Relaxed structures from a DFT study of the reaction H* + H* → H2(g) (recombinative desorption) at neighbouring atoms of two dimers in one row (Si-H and Si-H) on H-covered Si0.5Ge0.5(001)-2×1, strained to the lattice of Si (−2.0%)

They can include metastable forms and reference structures, such as a clean host or a free molecule. Learned potentials proposed many of the starting structures, and made any amorphous part.

A slab (Ge56H48Si56), relaxed in r2SCAN+rVV10 with the first 64 atoms held:
160
Lattice="15.3748 0 0 0 15.3748 0 0 0 25" pbc="T T F"
H 1.922 0.803 6.033
H 5.766 0.766 6
H 9.609 0.803 6.033
H 13.453 0.766 6
H 1.922 3.04 6.033
H 9.609 3.04 6.033
H 5.766 3.078 6
H 13.453 3.078 6
H 1.922 4.647 6.033
H 5.766 4.647 6.033
H 9.609 4.61 6
H 13.453 4.61 6
H 1.922 6.884 6.033
H 5.766 6.884 6.033
H 9.609 6.921 6
H 13.453 6.921 6
H 1.922 8.453 6
H 5.766 8.453 6
H 9.609 8.453 6
H 13.453 8.491 6.033
H 13.453 10.728 6.033
H 1.922 10.765 6
H 5.766 10.765 6
H 9.609 10.765 6
H 1.922 12.335 6.033
H 5.766 12.335 6.033
H 9.609 12.297 6
H 13.453 12.335 6.033
H 1.922 14.571 6.033
H 5.766 14.571 6.033
H 9.609 14.609 6
H 13.453 14.571 6.033
Si 1.922 1.922 7.018
Ge 5.766 1.922 7.018
Si 9.609 1.922 7.018
Ge 13.453 1.922 7.018
Si 1.922 5.766 7.018
Si 5.766 5.766 7.018
Ge 9.609 5.766 7.018
Ge 13.453 5.766 7.018
Ge 1.922 9.609 7.018
Ge 5.766 9.609 7.018
Ge 9.609 9.609 7.018
Si 13.453 9.609 7.018
Si 1.922 13.453 7.018
Si 5.766 13.453 7.018
Ge 9.609 13.453 7.018
Si 13.453 13.453 7.018
Si 0 1.922 8.424
Ge 3.844 1.922 8.424
Si 7.687 1.922 8.424
Ge 11.531 1.922 8.424
Ge 0 5.766 8.424
Si 3.844 5.766 8.424
Ge 7.687 5.766 8.424
Ge 11.531 5.766 8.424
Ge 0 9.609 8.424
Si 3.844 9.609 8.424
Si 7.687 9.609 8.424
Si 11.531 9.609 8.424
Ge 0 13.453 8.424
Ge 3.844 13.453 8.424
Si 7.687 13.453 8.424
Si 11.531 13.453 8.424
Si 7.683 0.002 9.783
Si 15.342 0.028 9.81
Ge 7.656 3.817 9.834
Si 11.58 3.843 9.828
Ge 15.318 3.814 9.841
Si 3.866 3.869 9.788
Ge 3.847 7.69 9.816
Ge 7.685 7.714 9.846
Ge 11.55 7.718 9.844
Si 15.37 7.688 9.819
Ge 3.853 11.5 9.837
Si 7.69 11.529 9.78
Si 11.538 11.531 9.779
Si 15.36 11.529 9.819
Ge 3.843 0 9.869
Ge 11.561 15.344 9.859
Si 1.894 7.713 11.143
Si 1.889 11.508 11.143
Si 9.611 11.533 11.106
Si 9.573 15.362 11.148
Si 1.869 0.02 11.153
Ge 1.951 3.823 11.155
Ge 9.641 3.817 11.17
Si 9.618 7.724 11.189
Si 13.492 0.001 11.288
Ge 5.72 3.846 11.306
Si 13.423 3.814 11.297
Ge 5.76 7.699 11.331
Ge 13.498 7.706 11.304
Ge 5.81 11.522 11.289
Ge 13.447 11.541 11.263
Ge 5.807 15.37 11.3
Si 1.927 1.898 12.512
Si 9.597 1.877 12.504
Ge 1.915 5.798 12.517
Ge 9.626 5.791 12.539
Si 1.907 9.611 12.48
Si 9.605 9.644 12.482
Ge 1.9 13.448 12.487
Si 9.585 13.438 12.453
Si 13.445 1.906 12.681
Si 13.492 9.63 12.724
Si 13.488 13.476 12.694
Ge 5.726 1.919 12.792
Ge 13.492 5.735 12.754
Ge 5.767 5.766 12.802
Ge 5.772 9.621 12.816
Ge 5.782 13.442 12.792
Ge 11.449 13.464 13.944
Ge 0.065 1.949 14
Si 3.684 1.903 14.043
Ge 11.447 1.919 13.998
Si 0.105 9.611 13.981
Si 3.683 9.605 14.011
Si 7.846 9.632 14.036
Ge 11.462 9.614 13.985
Si 0.067 13.421 14.009
Si 3.716 13.443 14.029
Si 7.843 13.429 14.021
Ge 7.804 1.893 14.07
Si 0.116 5.777 14.062
Ge 3.73 5.802 14.123
Ge 7.804 5.794 14.134
Ge 11.471 5.751 14.106
Si 0.642 11.514 15.235
Ge 3.084 3.808 15.343
Si 10.886 3.808 15.316
Si 0.652 3.864 15.291
Si 0.67 7.72 15.254
Si 3.072 7.755 15.306
Si 8.409 7.762 15.326
Ge 3.083 11.525 15.282
Si 8.416 11.537 15.27
Ge 10.849 11.549 15.288
Ge 0.638 15.343 15.294
Si 8.403 15.313 15.289
Ge 3.125 15.351 15.312
Ge 10.833 15.357 15.306
Ge 8.458 3.822 15.391
Ge 10.842 7.721 15.356
H 0.093 7.761 16.631
H 0.073 11.491 16.615
H 11.479 3.743 16.684
H 0.069 3.833 16.663
H 3.597 7.822 16.702
H 7.848 7.817 16.707
H 3.64 11.504 16.712
H 7.85 11.544 16.651
H 11.452 11.577 16.7
H 7.839 15.284 16.67
H 11.441 15.32 16.715
H 0.055 15.358 16.715
H 3.685 15.353 16.741
H 3.644 3.761 16.772
H 7.9 3.786 16.822
H 11.427 7.802 16.773
